Relaxed structures: Al(111) on LiF(001) (rock salt structure)

The metal film is strained to fit the substrate, and the learned potential PET-MAD placed it. DFT then relaxed the substrate's upper half and the film's two nearest planes, with the rest of the film rigid.

The substrate's slab alone (55 F and 55 Li atoms), relaxed in r2SCAN+rVV10:
110
Lattice="2.8095 8.4285 0 -8.4285 5.619 0 0 0 29.1268" pbc="T T F"
F -1.405 1.407 5.5
F -4.215 4.216 5.5
F -1.405 4.216 5.5
F 1.404 4.216 5.5
F -7.024 7.026 5.5
F -4.215 7.026 5.5
F -1.405 7.026 5.5
F 1.404 7.026 5.5
F -4.215 9.835 5.5
F -1.405 9.835 5.5
F -4.215 12.645 5.5
Li 0 0.003 5.559
Li -2.809 2.812 5.559
Li 0 2.812 5.559
Li -5.619 5.622 5.559
Li -2.809 5.622 5.559
Li 0 5.622 5.559
Li -5.619 8.431 5.559
Li -2.809 8.431 5.559
Li 0 8.431 5.559
Li -5.619 11.241 5.559
Li -2.809 11.241 5.559
F 0 0.002 7.512
Li -1.404 1.407 7.5
F -2.809 2.812 7.512
F 0 2.812 7.512
Li -4.214 4.216 7.5
Li -1.404 4.216 7.5
Li 1.405 4.216 7.5
F -5.619 5.621 7.512
F -2.809 5.621 7.512
F 0 5.621 7.512
Li -7.023 7.026 7.5
Li -4.214 7.026 7.5
Li -1.404 7.026 7.5
Li 1.405 7.026 7.5
F -5.619 8.431 7.512
F -2.809 8.431 7.512
F 0 8.431 7.512
Li -4.214 9.835 7.5
Li -1.404 9.835 7.5
F -5.619 11.24 7.512
F -2.809 11.24 7.512
Li -4.214 12.645 7.5
Li 0 0 9.497
F -1.405 1.405 9.497
Li -2.809 2.809 9.497
Li 0 2.81 9.497
F -4.214 4.214 9.497
F -1.405 4.214 9.497
F 1.405 4.214 9.497
Li -5.619 5.619 9.497
Li -2.81 5.619 9.497
Li 0 5.619 9.497
F -7.024 7.024 9.497
F -4.214 7.024 9.497
F -1.405 7.024 9.497
F 1.405 7.024 9.497
Li -5.619 8.428 9.497
Li -2.81 8.428 9.497
Li 0 8.428 9.497
F -4.214 9.833 9.497
F -1.405 9.833 9.497
Li -5.619 11.238 9.497
Li -2.809 11.238 9.497
F -4.214 12.643 9.497
Li -1.407 1.402 11.489
F -2.812 2.807 11.477
F -0.003 2.807 11.477
Li -4.217 4.211 11.489
Li -1.407 4.211 11.489
Li 1.402 4.211 11.489
F -5.622 5.616 11.477
F -2.812 5.616 11.477
F -0.003 5.616 11.477
Li -7.027 7.021 11.489
Li -4.217 7.021 11.489
Li -1.408 7.021 11.489
Li 1.402 7.021 11.489
F -5.622 8.426 11.477
F -2.812 8.426 11.477
F -0.003 8.426 11.477
F 2.807 8.426 11.477
Li -4.217 9.83 11.489
Li -1.407 9.83 11.489
F -5.622 11.235 11.477
F -2.812 11.235 11.477
Li -4.217 12.64 11.489
Li -2.814 2.808 13.426
Li -0.004 2.808 13.426
Li -5.623 5.617 13.426
Li -2.814 5.617 13.426
Li -0.004 5.617 13.426
Li -5.623 8.427 13.426
Li -2.814 8.427 13.426
Li -0.004 8.427 13.426
Li 2.805 8.427 13.426
Li -5.623 11.236 13.426
Li -2.814 11.236 13.426
F -1.407 1.398 13.485
F -4.216 4.208 13.485
F -1.407 4.208 13.485
F 1.403 4.208 13.485
F -7.026 7.017 13.485
F -4.216 7.017 13.485
F -1.407 7.017 13.485
F 1.403 7.017 13.485
F -4.216 9.827 13.485
F -1.407 9.827 13.485
F -4.216 12.636 13.485

The strained film alone (48 Al atoms), relaxed in r2SCAN+rVV10:
48
Lattice="2.8095 8.4285 0 -8.4285 5.619 0 0 0 29.1268" pbc="T T F"
Al -3.996 3.186 15.869
Al -1.187 3.888 15.869
Al -5.869 5.293 15.869
Al -3.06 5.996 15.869
Al -0.25 6.698 15.869
Al -7.742 7.4 15.869
Al -4.933 8.103 15.869
Al -2.123 8.805 15.869
Al 0.686 9.507 15.869
Al -6.806 10.21 15.869
Al -3.996 10.912 15.869
Al -5.869 13.019 15.869
Al -0.482 0.638 18.139
Al -2.355 2.746 18.139
Al 0.454 3.448 18.139
Al -4.228 4.853 18.139
Al -1.419 5.555 18.139
Al 1.391 6.257 18.139
Al -6.101 6.96 18.139
Al -3.292 7.662 18.139
Al -0.482 8.365 18.139
Al -5.165 9.769 18.139
Al -2.355 10.472 18.139
Al -4.228 12.579 18.139
Al -0.761 2.265 20.347
Al -5.444 3.67 20.347
Al -2.634 4.372 20.347
Al 0.175 5.075 20.347
Al -7.317 5.777 20.347
Al -4.507 6.479 20.347
Al -1.698 7.182 20.347
Al 1.112 7.884 20.347
Al -6.38 8.587 20.347
Al -3.571 9.289 20.347
Al -0.761 9.991 20.347
Al -5.444 11.396 20.347
Al -3.883 3.202 22.65
Al -1.073 3.904 22.65
Al -5.756 5.309 22.65
Al -2.946 6.011 22.65
Al -0.137 6.714 22.65
Al -7.629 7.416 22.65
Al -4.819 8.118 22.65
Al -2.01 8.821 22.65
Al 0.8 9.523 22.65
Al -6.692 10.225 22.65
Al -3.883 10.928 22.65
Al -5.756 13.035 22.65
